Relaxed structures from a DFT study of the Al vacancy on Al-terminated C2/m CuAl(11-1)

They can include metastable forms and reference structures, such as a clean host or a free molecule. Learned potentials proposed many of the starting structures, and made any amorphous part.

A slab (Al38Cu42), relaxed in r2SCAN with the first 30 atoms held:
80
Lattice="11.3421 6.1904 0 -7.6274 6.1904 0 0 0 23" pbc="T T F"
Cu -5.742 4.736 6.5
Cu 0.581 4.736 6.5
Cu 6.905 4.736 6.5
Al 0.105 0.126 6.562
Cu -1.677 1.706 6.624
Cu -3.709 3.221 6.562
Cu 2.614 3.221 6.562
Al -1.2 6.316 6.562
Al 5.123 6.316 6.562
Cu -2.981 7.896 6.624
Cu 3.342 7.896 6.624
Cu 1.31 9.411 6.562
Al -3.763 5.586 7.631
Al 2.561 5.586 7.631
Al 8.884 5.586 7.631
Cu -1.63 4.09 7.739
Cu 4.694 4.09 7.739
Cu 3.389 10.28 7.739
Al 0.588 2.634 7.898
Al -0.717 8.824 7.898
Al 5.607 8.824 7.898
Al 3.333 2.197 8.723
Al 2.029 8.388 8.723
Al 8.352 8.388 8.723
Cu -0.773 0.741 8.881
Cu -2.077 6.932 8.881
Cu 4.246 6.932 8.881
Al -6.267 5.436 8.989
Al 0.056 5.436 8.989
Al 6.38 5.436 8.989
Cu 4.287 9.3 9.948
Cu -0.73 3.099 9.955
Cu 5.59 3.099 9.98
Al -2.507 4.683 10.044
Al 2.506 10.879 10.039
Cu 1.295 1.581 10.067
Al 3.823 4.686 10.081
Cu -4.278 6.278 10.101
Cu 2.054 6.282 10.11
Cu 8.366 6.289 10.108
Cu -0.009 7.787 10.056
Cu 6.315 7.783 10.061
Al 1.263 3.914 11.149
Cu -2.975 2.487 11.219
Cu 3.377 2.459 11.216
Cu 2.044 8.685 11.218
Al -0.086 10.089 11.218
Al 6.249 10.106 11.183
Al -0.769 0.985 11.392
Al -2.044 7.163 11.406
Al 4.258 7.169 11.357
Al 0.754 6.713 12.146
Al -5.553 6.731 12.195
Al 7.092 6.724 12.188
Cu -3.359 5.245 12.35
Cu 9.282 5.247 12.345
Al -1.293 3.723 12.476
Al 5.028 3.719 12.523
Cu 2.936 5.281 12.497
Al 3.737 9.949 12.457
Cu 0.392 2.162 13.325
Cu -0.851 8.355 13.334
Cu 5.437 8.378 13.276
Cu 3.018 7.64 13.413
Cu 0.699 4.653 13.522
Cu -3.292 7.585 13.513
Cu 9.306 7.585 13.49
Cu -5.622 4.684 13.597
Cu 7.008 4.67 13.63
Al 2.606 3.106 13.715
Al -3.692 3.134 13.852
Al 4.897 6.053 13.896
Al 1.366 9.349 13.897
Al -1.348 5.982 14.01
Al 3.632 12.189 14.004
Cu 0.931 6.95 14.487
Cu -5.525 7.047 14.59
Cu 7.069 7.026 14.585
Al -3.729 5.552 15.003
Al 8.9 5.576 15.015

A slab (Al38Cu42), relaxed in r2SCAN with the first 30 atoms held:
80
Lattice="11.3421 6.1904 0 -7.6274 6.1904 0 0 0 23" pbc="T T F"
Cu -5.742 4.736 6.5
Cu 0.581 4.736 6.5
Cu 6.905 4.736 6.5
Al 0.105 0.126 6.562
Cu -1.677 1.706 6.624
Cu -3.709 3.221 6.562
Cu 2.614 3.221 6.562
Al -1.2 6.316 6.562
Al 5.123 6.316 6.562
Cu -2.981 7.896 6.624
Cu 3.342 7.896 6.624
Cu 1.31 9.411 6.562
Al -3.763 5.586 7.631
Al 2.561 5.586 7.631
Al 8.884 5.586 7.631
Cu -1.63 4.09 7.739
Cu 4.694 4.09 7.739
Cu 3.389 10.28 7.739
Al 0.588 2.634 7.898
Al -0.717 8.824 7.898
Al 5.607 8.824 7.898
Al 3.333 2.197 8.723
Al 2.029 8.388 8.723
Al 8.352 8.388 8.723
Cu -0.773 0.741 8.881
Cu -2.077 6.932 8.881
Cu 4.246 6.932 8.881
Al -6.267 5.436 8.989
Al 0.056 5.436 8.989
Al 6.38 5.436 8.989
Cu -0.742 3.101 9.955
Cu 5.596 3.095 9.965
Al -2.513 4.686 10.048
Al 3.816 4.675 10.024
Cu 6.32 7.791 10.029
Cu 4.288 9.294 9.964
Cu 1.297 1.587 10.06
Cu -4.281 6.293 10.117
Cu 2.046 6.28 10.079
Cu 8.374 6.282 10.107
Cu -0.007 7.773 10.069
Al 2.52 10.881 10.072
Cu -2.986 2.483 11.247
Cu 3.367 2.498 11.235
Al 1.214 3.89 11.19
Cu 2.08 8.647 11.204
Al -0.048 10.084 11.172
Al 6.241 10.1 11.195
Al -0.762 0.995 11.384
Al -2.063 7.181 11.403
Al 4.288 7.169 11.393
Al 7.029 6.698 12.122
Al 0.781 6.727 12.186
Al -5.567 6.75 12.203
Cu 2.938 5.228 12.28
Cu -3.358 5.25 12.352
Cu 9.278 5.269 12.444
Al -1.29 3.744 12.488
Al 3.74 9.924 12.485
Al 5.022 3.754 12.562
Cu -0.889 8.361 13.333
Cu 0.348 2.169 13.376
Cu 5.478 8.386 13.366
Cu -3.326 7.58 13.503
Cu 3.056 7.631 13.468
Cu 9.25 7.567 13.458
Cu -5.632 4.678 13.616
Cu 0.714 4.678 13.605
Cu 7.078 4.666 13.556
Cu 5.005 6.012 13.592
Al 1.329 9.302 13.714
Al 2.591 3.087 13.807
Al -3.667 3.153 13.885
Al 3.581 12.215 13.905
Al -1.355 6.012 14.021
Cu -5.585 7.002 14.605
Cu 0.877 7.022 14.581
Al 7.111 6.849 14.746
Al 2.813 5.578 14.789
Al -3.733 5.569 15.014

A slab (Al38Cu42), relaxed in r2SCAN with the first 30 atoms held:
80
Lattice="11.3421 6.1904 0 -7.6274 6.1904 0 0 0 23" pbc="T T F"
Cu -5.742 4.736 6.5
Cu 0.581 4.736 6.5
Cu 6.905 4.736 6.5
Al 0.105 0.126 6.562
Cu -1.677 1.706 6.624
Cu -3.709 3.221 6.562
Cu 2.614 3.221 6.562
Al -1.2 6.316 6.562
Al 5.123 6.316 6.562
Cu -2.981 7.896 6.624
Cu 3.342 7.896 6.624
Cu 1.31 9.411 6.562
Al -3.763 5.586 7.631
Al 2.561 5.586 7.631
Al 8.884 5.586 7.631
Cu -1.63 4.09 7.739
Cu 4.694 4.09 7.739
Cu 3.389 10.28 7.739
Al 0.588 2.634 7.898
Al -0.717 8.824 7.898
Al 5.607 8.824 7.898
Al 3.333 2.197 8.723
Al 2.029 8.388 8.723
Al 8.352 8.388 8.723
Cu -0.773 0.741 8.881
Cu -2.077 6.932 8.881
Cu 4.246 6.932 8.881
Al -6.267 5.436 8.989
Al 0.056 5.436 8.989
Al 6.38 5.436 8.989
Cu -0.736 3.095 9.946
Cu 5.596 3.09 9.96
Al 3.83 4.675 10.032
Cu 4.299 9.292 9.968
Al 2.493 10.879 10.031
Cu 1.309 1.589 10.064
Al -2.491 4.696 10.052
Cu -4.273 6.292 10.102
Cu 2.036 6.277 10.072
Cu -0.008 7.785 10.079
Cu 6.314 7.78 10.139
Cu 8.336 6.305 10.156
Al 6.266 10.16 11.144
Cu -2.973 2.504 11.235
Cu 3.369 2.492 11.242
Al 1.224 3.891 11.165
Cu 2.056 8.686 11.218
Al -0.085 10.112 11.193
Al 4.205 7.133 11.347
Al -0.727 0.972 11.361
Al -2.064 7.177 11.387
Al -5.531 6.72 12.199
Al 0.811 6.714 12.176
Cu 2.926 5.216 12.273
Cu -3.338 5.264 12.343
Cu 9.306 5.27 12.324
Al -1.258 3.774 12.483
Al 7.205 6.761 12.465
Al 3.715 10.006 12.464
Al 5.003 3.751 12.578
Cu 5.496 8.444 12.99
Cu 0.465 2.186 13.25
Cu -0.827 8.342 13.235
Cu 9.411 7.687 13.437
Cu 5.016 6.062 13.491
Cu -3.285 7.581 13.513
Cu 3.079 7.699 13.471
Cu 7.013 4.595 13.586
Cu -5.626 4.665 13.621
Cu 0.752 4.688 13.613
Al -3.685 3.099 13.813
Al 1.351 9.393 13.845
Al 2.643 3.103 13.856
Al -1.322 6.024 14.015
Al 3.592 12.241 13.987
Cu -5.525 7 14.589
Cu 0.917 7.042 14.563
Al 2.873 5.611 14.765
Al 8.601 5.862 14.822
Al -3.701 5.508 14.983

A slab (Al38Cu42), relaxed in r2SCAN with the first 30 atoms held:
80
Lattice="11.3421 6.1904 0 -7.6274 6.1904 0 0 0 23" pbc="T T F"
Cu -5.742 4.736 6.5
Cu 0.581 4.736 6.5
Cu 6.905 4.736 6.5
Al 0.105 0.126 6.562
Cu -1.677 1.706 6.624
Cu -3.709 3.221 6.562
Cu 2.614 3.221 6.562
Al -1.2 6.316 6.562
Al 5.123 6.316 6.562
Cu -2.981 7.896 6.624
Cu 3.342 7.896 6.624
Cu 1.31 9.411 6.562
Al -3.763 5.586 7.631
Al 2.561 5.586 7.631
Al 8.884 5.586 7.631
Cu -1.63 4.09 7.739
Cu 4.694 4.09 7.739
Cu 3.389 10.28 7.739
Al 0.588 2.634 7.898
Al -0.717 8.824 7.898
Al 5.607 8.824 7.898
Al 3.333 2.197 8.723
Al 2.029 8.388 8.723
Al 8.352 8.388 8.723
Cu -0.773 0.741 8.881
Cu -2.077 6.932 8.881
Cu 4.246 6.932 8.881
Al -6.267 5.436 8.989
Al 0.056 5.436 8.989
Al 6.38 5.436 8.989
Cu -0.742 3.087 9.947
Cu 5.609 3.097 9.987
Al 3.812 4.682 10.012
Cu 4.305 9.298 9.951
Al 2.524 10.886 10.035
Cu 1.301 1.585 10.069
Al -2.494 4.681 10.057
Cu -4.284 6.277 10.095
Cu 2.016 6.299 10.133
Cu 8.369 6.296 10.102
Cu 6.317 7.787 10.076
Cu -0.005 7.776 10.165
Cu 3.365 2.514 11.234
Al 1.209 3.901 11.16
Cu 2.086 8.703 11.215
Al -0.044 10.142 11.158
Al 6.275 10.135 11.152
Cu -2.988 2.47 11.254
Al -2.134 7.142 11.345
Al -0.747 0.989 11.382
Al 4.255 7.15 11.356
Al 7.085 6.643 12.189
Al -5.512 6.744 12.199
Cu 2.946 5.212 12.262
Cu 9.32 5.277 12.326
Cu -3.342 5.245 12.35
Al -1.292 3.723 12.503
Al 0.987 6.817 12.47
Al 3.775 10.008 12.451
Al 5.011 3.812 12.567
Cu -0.812 8.398 12.98
Cu 5.567 8.442 13.102
Cu 0.449 2.165 13.273
Cu -3.248 7.647 13.513
Cu 9.341 7.592 13.491
Cu 3.167 7.763 13.471
Cu 0.713 4.645 13.566
Cu 7.052 4.635 13.63
Cu -5.572 4.703 13.618
Cu 4.97 6.07 13.57
Al 2.633 3.15 13.842
Al 1.354 9.312 13.787
Al -3.636 3.153 13.917
Al -1.27 6.083 13.881
Al 3.665 12.221 14.011
Cu 7.068 7.024 14.546
Cu -5.473 7.044 14.588
Al 2.635 5.766 14.691
Al 8.903 5.543 14.975
Al -3.616 5.599 14.972

A slab (Al38Cu42), relaxed in r2SCAN with the first 30 atoms held:
80
Lattice="11.3421 6.1904 0 -7.6274 6.1904 0 0 0 23" pbc="T T F"
Cu -5.742 4.736 6.5
Cu 0.581 4.736 6.5
Cu 6.905 4.736 6.5
Al 0.105 0.126 6.562
Cu -1.677 1.706 6.624
Cu -3.709 3.221 6.562
Cu 2.614 3.221 6.562
Al -1.2 6.316 6.562
Al 5.123 6.316 6.562
Cu -2.981 7.896 6.624
Cu 3.342 7.896 6.624
Cu 1.31 9.411 6.562
Al -3.763 5.586 7.631
Al 2.561 5.586 7.631
Al 8.884 5.586 7.631
Cu -1.63 4.09 7.739
Cu 4.694 4.09 7.739
Cu 3.389 10.28 7.739
Al 0.588 2.634 7.898
Al -0.717 8.824 7.898
Al 5.607 8.824 7.898
Al 3.333 2.197 8.723
Al 2.029 8.388 8.723
Al 8.352 8.388 8.723
Cu -0.773 0.741 8.881
Cu -2.077 6.932 8.881
Cu 4.246 6.932 8.881
Al -6.267 5.436 8.989
Al 0.056 5.436 8.989
Al 6.38 5.436 8.989
Cu -0.744 3.087 9.938
Cu 4.3 9.299 9.948
Cu 5.603 3.1 9.982
Al -2.496 4.685 10.047
Al 3.807 4.688 10.013
Al 2.524 10.884 10.037
Cu 1.297 1.583 10.066
Cu -4.286 6.279 10.09
Cu 8.372 6.289 10.098
Cu 6.324 7.782 10.058
Cu 2.013 6.302 10.177
Cu -0.009 7.775 10.168
Al 1.21 3.919 11.144
Cu -2.973 2.476 11.221
Cu 3.337 2.521 11.245
Cu 2.07 8.698 11.222
Al -0.048 10.146 11.155
Al 6.267 10.107 11.17
Al -2.141 7.148 11.346
Al -0.754 0.984 11.377
Al 4.29 7.167 11.36
Al -5.508 6.727 12.191
Al 7.114 6.705 12.188
Cu -3.348 5.238 12.337
Cu 2.999 5.221 12.289
Cu 9.313 5.269 12.332
Al -1.303 3.706 12.48
Al 5.037 3.778 12.489
Al 0.983 6.806 12.528
Al 3.776 9.977 12.461
Cu -0.812 8.393 13.004
Cu 0.474 2.16 13.237
Cu 5.524 8.391 13.225
Cu 0.654 4.604 13.528
Cu 9.359 7.59 13.497
Cu -3.26 7.655 13.508
Cu 3.139 7.735 13.451
Cu -5.572 4.692 13.613
Cu 7.025 4.661 13.625
Al 1.347 9.311 13.801
Al -3.644 3.139 13.88
Al 2.639 3.194 13.881
Al -1.293 6.07 13.865
Al 4.923 6.071 13.98
Al 3.686 12.219 13.997
Cu 2.529 5.681 14.578
Cu 7.144 7.018 14.575
Cu -5.466 7.061 14.581
Al 8.952 5.516 14.977
Al -3.625 5.594 14.958

A slab (Al38Cu42), relaxed in r2SCAN with the first 30 atoms held:
80
Lattice="11.3421 6.1904 0 -7.6274 6.1904 0 0 0 23" pbc="T T F"
Cu -5.742 4.736 6.5
Cu 0.581 4.736 6.5
Cu 6.905 4.736 6.5
Al 0.105 0.126 6.562
Cu -1.677 1.706 6.624
Cu -3.709 3.221 6.562
Cu 2.614 3.221 6.562
Al -1.2 6.316 6.562
Al 5.123 6.316 6.562
Cu -2.981 7.896 6.624
Cu 3.342 7.896 6.624
Cu 1.31 9.411 6.562
Al -3.763 5.586 7.631
Al 2.561 5.586 7.631
Al 8.884 5.586 7.631
Cu -1.63 4.09 7.739
Cu 4.694 4.09 7.739
Cu 3.389 10.28 7.739
Al 0.588 2.634 7.898
Al -0.717 8.824 7.898
Al 5.607 8.824 7.898
Al 3.333 2.197 8.723
Al 2.029 8.388 8.723
Al 8.352 8.388 8.723
Cu -0.773 0.741 8.881
Cu -2.077 6.932 8.881
Cu 4.246 6.932 8.881
Al -6.267 5.436 8.989
Al 0.056 5.436 8.989
Al 6.38 5.436 8.989
Cu 1.3 1.589 10.036
Cu -0.728 3.103 9.972
Cu 5.595 3.105 9.955
Al 3.82 4.691 10.042
Cu 4.287 9.296 9.961
Al 2.508 10.877 10.047
Al -2.5 4.687 10.068
Cu -4.277 6.275 10.111
Cu 2.043 6.293 10.097
Cu 8.364 6.28 10.103
Cu -0.006 7.784 10.065
Cu 6.313 7.775 10.069
Cu -2.953 2.46 11.208
Cu 3.393 2.478 11.185
Cu 2.043 8.692 11.223
Al -0.101 10.097 11.214
Al 6.269 10.113 11.157
Al 1.237 3.851 11.253
Al -0.736 0.99 11.404
Al -2.059 7.166 11.365
Al 4.255 7.194 11.401
Al 0.772 6.722 12.185
Al 7.093 6.738 12.201
Al -5.56 6.814 12.169
Cu 9.284 5.242 12.343
Cu 2.957 5.275 12.308
Cu -3.379 5.263 12.449
Al -1.301 3.709 12.498
Al 3.728 9.924 12.499
Al 4.973 3.73 12.568
Cu -0.89 8.366 13.297
Cu 0.421 2.152 13.409
Cu -3.312 7.58 13.445
Cu 5.411 8.393 13.357
Cu -5.599 4.741 13.542
Cu 2.989 7.58 13.503
Cu 9.347 7.582 13.509
Cu 2.629 3.125 13.582
Cu 0.64 4.647 13.611
Cu 7.016 4.681 13.605
Al -3.716 3.123 13.71
Al -1.416 6.031 13.892
Al 1.323 9.308 13.871
Al 4.956 6.045 14.006
Al 3.667 12.179 14.013
Cu 0.782 6.972 14.584
Cu 7.135 7.062 14.594
Al -5.312 7.082 14.784
Al 2.584 5.373 14.856
Al 8.916 5.542 15.002

A slab (Al38Cu42), relaxed in r2SCAN with the first 30 atoms held:
80
Lattice="11.3421 6.1904 0 -7.6274 6.1904 0 0 0 23" pbc="T T F"
Cu -5.742 4.736 6.5
Cu 0.581 4.736 6.5
Cu 6.905 4.736 6.5
Al 0.105 0.126 6.562
Cu -1.677 1.706 6.624
Cu -3.709 3.221 6.562
Cu 2.614 3.221 6.562
Al -1.2 6.316 6.562
Al 5.123 6.316 6.562
Cu -2.981 7.896 6.624
Cu 3.342 7.896 6.624
Cu 1.31 9.411 6.562
Al -3.763 5.586 7.631
Al 2.561 5.586 7.631
Al 8.884 5.586 7.631
Cu -1.63 4.09 7.739
Cu 4.694 4.09 7.739
Cu 3.389 10.28 7.739
Al 0.588 2.634 7.898
Al -0.717 8.824 7.898
Al 5.607 8.824 7.898
Al 3.333 2.197 8.723
Al 2.029 8.388 8.723
Al 8.352 8.388 8.723
Cu -0.773 0.741 8.881
Cu -2.077 6.932 8.881
Cu 4.246 6.932 8.881
Al -6.267 5.436 8.989
Al 0.056 5.436 8.989
Al 6.38 5.436 8.989
Cu 4.282 9.29 9.942
Cu -0.713 3.103 9.972
Cu 5.607 3.104 9.958
Al -2.519 4.685 10.028
Al 3.831 4.692 10.044
Cu 1.3 1.582 10.148
Cu 2.046 6.292 10.083
Cu 8.359 6.279 10.095
Cu -0.004 7.787 10.071
Cu 6.317 7.781 10.073
Al 2.523 10.88 10.054
Cu -4.308 6.294 10.15
Cu -2.972 2.501 11.226
Cu 3.407 2.481 11.183
Al 1.256 3.917 11.207
Cu 2.043 8.675 11.222
Al -0.073 10.112 11.194
Al 6.236 10.118 11.153
Al -0.807 0.973 11.366
Al -2.043 7.149 11.362
Al 4.26 7.194 11.376
Al 0.789 6.699 12.178
Al 7.127 6.729 12.195
Cu -3.357 5.237 12.319
Cu 2.976 5.317 12.298
Cu 9.299 5.251 12.342
Al -1.314 3.778 12.485
Al 5.018 3.772 12.535
Al -5.363 6.873 12.498
Al 3.713 9.904 12.493
Cu 0.446 2.21 13.122
Cu -0.802 8.391 13.196
Cu 5.477 8.359 13.255
Cu 2.655 3.163 13.502
Cu -5.648 4.636 13.533
Cu 3.025 7.589 13.501
Cu 9.378 7.649 13.522
Cu -3.197 7.686 13.465
Cu 0.651 4.656 13.618
Cu 7.062 4.692 13.619
Al -3.692 3.191 13.85
Al 1.369 9.326 13.894
Al 3.731 12.249 13.902
Al -1.407 6.057 13.97
Al 4.984 6.052 14.004
Cu 0.83 6.991 14.569
Cu 7.177 7.063 14.581
Al 2.609 5.365 14.848
Al -4.018 5.837 14.814
Al 9.013 5.589 14.969

A slab (Al38Cu42), relaxed in r2SCAN with the first 30 atoms held:
80
Lattice="11.3421 6.1904 0 -7.6274 6.1904 0 0 0 23" pbc="T T F"
Cu -5.742 4.736 6.5
Cu 0.581 4.736 6.5
Cu 6.905 4.736 6.5
Al 0.105 0.126 6.562
Cu -1.677 1.706 6.624
Cu -3.709 3.221 6.562
Cu 2.614 3.221 6.562
Al -1.2 6.316 6.562
Al 5.123 6.316 6.562
Cu -2.981 7.896 6.624
Cu 3.342 7.896 6.624
Cu 1.31 9.411 6.562
Al -3.763 5.586 7.631
Al 2.561 5.586 7.631
Al 8.884 5.586 7.631
Cu -1.63 4.09 7.739
Cu 4.694 4.09 7.739
Cu 3.389 10.28 7.739
Al 0.588 2.634 7.898
Al -0.717 8.824 7.898
Al 5.607 8.824 7.898
Al 3.333 2.197 8.723
Al 2.029 8.388 8.723
Al 8.352 8.388 8.723
Cu -0.773 0.741 8.881
Cu -2.077 6.932 8.881
Cu 4.246 6.932 8.881
Al -6.267 5.436 8.989
Al 0.056 5.436 8.989
Al 6.38 5.436 8.989
Cu 4.274 9.274 9.933
Cu -0.707 3.101 9.972
Cu 5.606 3.105 9.97
Al -2.501 4.695 10.004
Al 3.825 4.699 10.02
Al 2.53 10.88 10.041
Cu 2.043 6.3 10.091
Cu 8.36 6.279 10.091
Cu -0.019 7.778 10.085
Cu 6.323 7.772 10.062
Cu 1.295 1.58 10.167
Cu -4.311 6.294 10.184
Al 6.226 10.116 11.116
Cu -2.991 2.533 11.244
Cu 3.382 2.502 11.174
Al 1.275 3.964 11.152
Cu 2.058 8.682 11.214
Al -0.054 10.101 11.185
Al -0.852 0.964 11.333
Al -2.125 7.195 11.434
Al 4.287 7.2 11.383
Al 0.808 6.731 12.195
Al 7.159 6.725 12.197
Cu -3.305 5.155 12.262
Cu 9.319 5.225 12.33
Cu 2.998 5.326 12.29
Al -1.262 3.736 12.466
Al 5.056 3.821 12.465
Al 3.736 9.889 12.5
Al -5.178 6.876 12.633
Cu 0.549 2.192 12.934
Cu -0.825 8.379 13.241
Cu 5.526 8.367 13.255
Cu 2.72 3.176 13.508
Cu -5.615 4.627 13.496
Cu 3.067 7.583 13.515
Cu 9.427 7.652 13.514
Cu 0.706 4.641 13.584
Cu 7.092 4.686 13.619
Al 3.779 12.275 13.811
Al -3.647 3.187 13.897
Al 1.383 9.3 13.87
Al -1.339 5.998 13.954
Al 5.027 6.069 14.012
Al -3.088 7.979 14.177
Cu -3.717 5.687 14.561
Cu 0.881 6.962 14.579
Cu 7.229 7.055 14.588
Al 2.664 5.328 14.852
Al 9.079 5.578 14.93

A slab (Al38Cu42), relaxed in r2SCAN with the first 30 atoms held:
80
Lattice="11.3421 6.1904 0 -7.6274 6.1904 0 0 0 23" pbc="T T F"
Cu -5.742 4.736 6.5
Cu 0.581 4.736 6.5
Cu 6.905 4.736 6.5
Al 0.105 0.126 6.562
Cu -1.677 1.706 6.624
Cu -3.709 3.221 6.562
Cu 2.614 3.221 6.562
Al -1.2 6.316 6.562
Al 5.123 6.316 6.562
Cu -2.981 7.896 6.624
Cu 3.342 7.896 6.624
Cu 1.31 9.411 6.562
Al -3.763 5.586 7.631
Al 2.561 5.586 7.631
Al 8.884 5.586 7.631
Cu -1.63 4.09 7.739
Cu 4.694 4.09 7.739
Cu 3.389 10.28 7.739
Al 0.588 2.634 7.898
Al -0.717 8.824 7.898
Al 5.607 8.824 7.898
Al 3.333 2.197 8.723
Al 2.029 8.388 8.723
Al 8.352 8.388 8.723
Cu -0.773 0.741 8.881
Cu -2.077 6.932 8.881
Cu 4.246 6.932 8.881
Al -6.267 5.436 8.989
Al 0.056 5.436 8.989
Al 6.38 5.436 8.989
Cu 1.297 1.58 10.046
Cu -0.736 3.092 9.96
Cu 5.596 3.093 9.952
Al -2.482 4.704 10.049
Al 3.833 4.694 10.014
Cu 4.275 9.281 9.951
Cu -4.29 6.278 10.122
Cu 2.056 6.296 10.068
Cu 8.377 6.296 10.107
Cu -0.032 7.774 10.109
Cu 6.316 7.776 10.07
Al 2.517 10.877 10.054
Al -0.076 10.179 11.115
Cu -2.962 2.501 11.241
Cu 3.376 2.525 11.165
Al 1.221 3.831 11.249
Al 6.248 10.097 11.161
Cu 1.993 8.677 11.269
Al -0.731 1.005 11.417
Al -2.204 7.201 11.419
Al 4.251 7.164 11.385
Al 0.82 6.555 12.136
Al 7.115 6.732 12.203
Al -5.507 6.857 12.217
Cu -3.342 5.209 12.345
Cu 3.006 5.202 12.288
Cu 9.298 5.241 12.351
Al -1.277 3.698 12.532
Al 3.75 9.904 12.471
Al 5.018 3.644 12.562
Cu -0.632 8.383 12.923
Cu 5.439 8.366 13.306
Cu 0.427 2.119 13.487
Cu 2.634 3.05 13.516
Cu -5.611 4.737 13.543
Cu 3.019 7.552 13.495
Cu 9.346 7.581 13.526
Cu 0.644 4.627 13.626
Cu 7.044 4.638 13.574
Al -3.715 3.13 13.802
Al -1.411 6.149 13.862
Al 4.976 5.991 13.951
Al 1.422 9.343 13.958
Al 3.634 12.135 13.994
Cu 0.821 6.991 14.518
Cu 7.119 7.036 14.592
Cu -3.592 5.497 14.738
Al 2.597 5.341 14.82
Al -5.331 7.116 14.865
Al 8.895 5.551 15.032

A slab (Al38Cu42), relaxed in r2SCAN with the first 30 atoms held:
80
Lattice="11.3421 6.1904 0 -7.6274 6.1904 0 0 0 23" pbc="T T F"
Cu -5.742 4.736 6.5
Cu 0.581 4.736 6.5
Cu 6.905 4.736 6.5
Al 0.105 0.126 6.562
Cu -1.677 1.706 6.624
Cu -3.709 3.221 6.562
Cu 2.614 3.221 6.562
Al -1.2 6.316 6.562
Al 5.123 6.316 6.562
Cu -2.981 7.896 6.624
Cu 3.342 7.896 6.624
Cu 1.31 9.411 6.562
Al -3.763 5.586 7.631
Al 2.561 5.586 7.631
Al 8.884 5.586 7.631
Cu -1.63 4.09 7.739
Cu 4.694 4.09 7.739
Cu 3.389 10.28 7.739
Al 0.588 2.634 7.898
Al -0.717 8.824 7.898
Al 5.607 8.824 7.898
Al 3.333 2.197 8.723
Al 2.029 8.388 8.723
Al 8.352 8.388 8.723
Cu -0.773 0.741 8.881
Cu -2.077 6.932 8.881
Cu 4.246 6.932 8.881
Al -6.267 5.436 8.989
Al 0.056 5.436 8.989
Al 6.38 5.436 8.989
Cu 5.591 3.087 9.95
Cu -0.734 3.093 9.955
Al -2.496 4.69 10.045
Al 3.833 4.679 10.025
Cu 4.288 9.289 9.957
Al 2.491 10.858 10.039
Cu 1.3 1.582 10.072
Cu -4.283 6.286 10.105
Cu 2.062 6.293 10.065
Cu 8.363 6.292 10.099
Cu -0.004 7.789 10.1
Cu 6.312 7.78 10.065
Al -0.065 10.171 11.107
Cu -2.961 2.496 11.214
Al 1.223 3.884 11.186
Al 6.268 10.095 11.186
Cu 3.355 2.506 11.264
Cu 2.015 8.672 11.337
Al -0.759 0.962 11.392
Al -2.082 7.172 11.367
Al 4.237 7.179 11.391
Al 0.817 6.574 12.136
Al -5.556 6.707 12.198
Al 7.105 6.773 12.206
Cu 3.018 5.188 12.29
Cu 9.293 5.205 12.361
Cu -3.338 5.251 12.353
Al 3.786 10.034 12.396
Al -1.284 3.716 12.496
Al 5.102 3.675 12.494
Cu -0.547 8.437 12.977
Cu 0.424 2.146 13.328
Cu 5.365 8.367 13.368
Cu 7.052 4.676 13.545
Cu -3.293 7.608 13.489
Cu 9.322 7.581 13.471
Cu 0.675 4.615 13.598
Cu -5.588 4.67 13.615
Al 2.915 7.816 13.75
Al -3.695 3.098 13.854
Al 2.641 3.158 13.878
Al 4.955 5.972 13.922
Al -1.344 6.076 13.906
Al 3.653 12.197 14.021
Cu -5.493 7.032 14.596
Cu 0.791 7.007 14.553
Cu 7.114 6.989 14.597
Cu 2.668 5.538 14.686
Al 8.913 5.438 14.895
Al -3.672 5.55 14.979

A slab (Al38Cu42), relaxed in r2SCAN with the first 30 atoms held:
80
Lattice="11.3421 6.1904 0 -7.6274 6.1904 0 0 0 23" pbc="T T F"
Cu -5.742 4.736 6.5
Cu 0.581 4.736 6.5
Cu 6.905 4.736 6.5
Al 0.105 0.126 6.562
Cu -1.677 1.706 6.624
Cu -3.709 3.221 6.562
Cu 2.614 3.221 6.562
Al -1.2 6.316 6.562
Al 5.123 6.316 6.562
Cu -2.981 7.896 6.624
Cu 3.342 7.896 6.624
Cu 1.31 9.411 6.562
Al -3.763 5.586 7.631
Al 2.561 5.586 7.631
Al 8.884 5.586 7.631
Cu -1.63 4.09 7.739
Cu 4.694 4.09 7.739
Cu 3.389 10.28 7.739
Al 0.588 2.634 7.898
Al -0.717 8.824 7.898
Al 5.607 8.824 7.898
Al 3.333 2.197 8.723
Al 2.029 8.388 8.723
Al 8.352 8.388 8.723
Cu -0.773 0.741 8.881
Cu -2.077 6.932 8.881
Cu 4.246 6.932 8.881
Al -6.267 5.436 8.989
Al 0.056 5.436 8.989
Al 6.38 5.436 8.989
Cu -0.735 3.082 9.957
Cu 5.601 3.102 9.984
Cu 4.307 9.268 9.982
Al 2.53 10.867 10.018
Cu 1.296 1.583 10.077
Al -2.45 4.703 10.066
Al 3.812 4.681 10.068
Cu -4.259 6.306 10.08
Cu 8.39 6.279 10.083
Cu -0.002 7.772 10.136
Cu 6.323 7.751 10.077
Cu 2.012 6.279 10.154
Al -5.009 4.077 10.904
Al 1.261 3.926 11.131
Cu 3.384 2.48 11.232
Cu 2.083 8.686 11.22
Al -0.048 10.09 11.192
Cu -3.035 2.492 11.273
Al -0.772 0.989 11.388
Al 4.198 7.106 11.35
Al -2.103 7.158 11.376
Al 7.241 6.53 12.209
Al -5.509 6.709 12.204
Cu 9.393 5.202 12.331
Cu -3.365 5.196 12.373
Al 0.901 6.812 12.426
Al -1.291 3.684 12.492
Cu 2.929 5.266 12.484
Cu 5.917 8.523 12.482
Al 3.812 9.908 12.485
Al 5.024 3.82 12.558
Cu -0.842 8.379 13.143
Cu 0.429 2.137 13.302
Cu 0.702 4.631 13.476
Cu 5.065 6.161 13.493
Cu -3.251 7.626 13.524
Cu 3.075 7.644 13.474
Cu 9.338 7.585 13.51
Al 2.621 3.12 13.717
Cu -5.577 4.618 13.663
Cu 7.059 4.608 13.675
Al 1.374 9.302 13.801
Al -1.309 6.019 13.866
Al 3.672 12.172 13.995
Al -3.584 3.156 14.112
Cu -5.484 7.044 14.586
Cu 7.053 7.067 14.586
Al 4.978 8.468 14.734
Al -3.631 5.617 15
Al 8.9 5.564 14.971
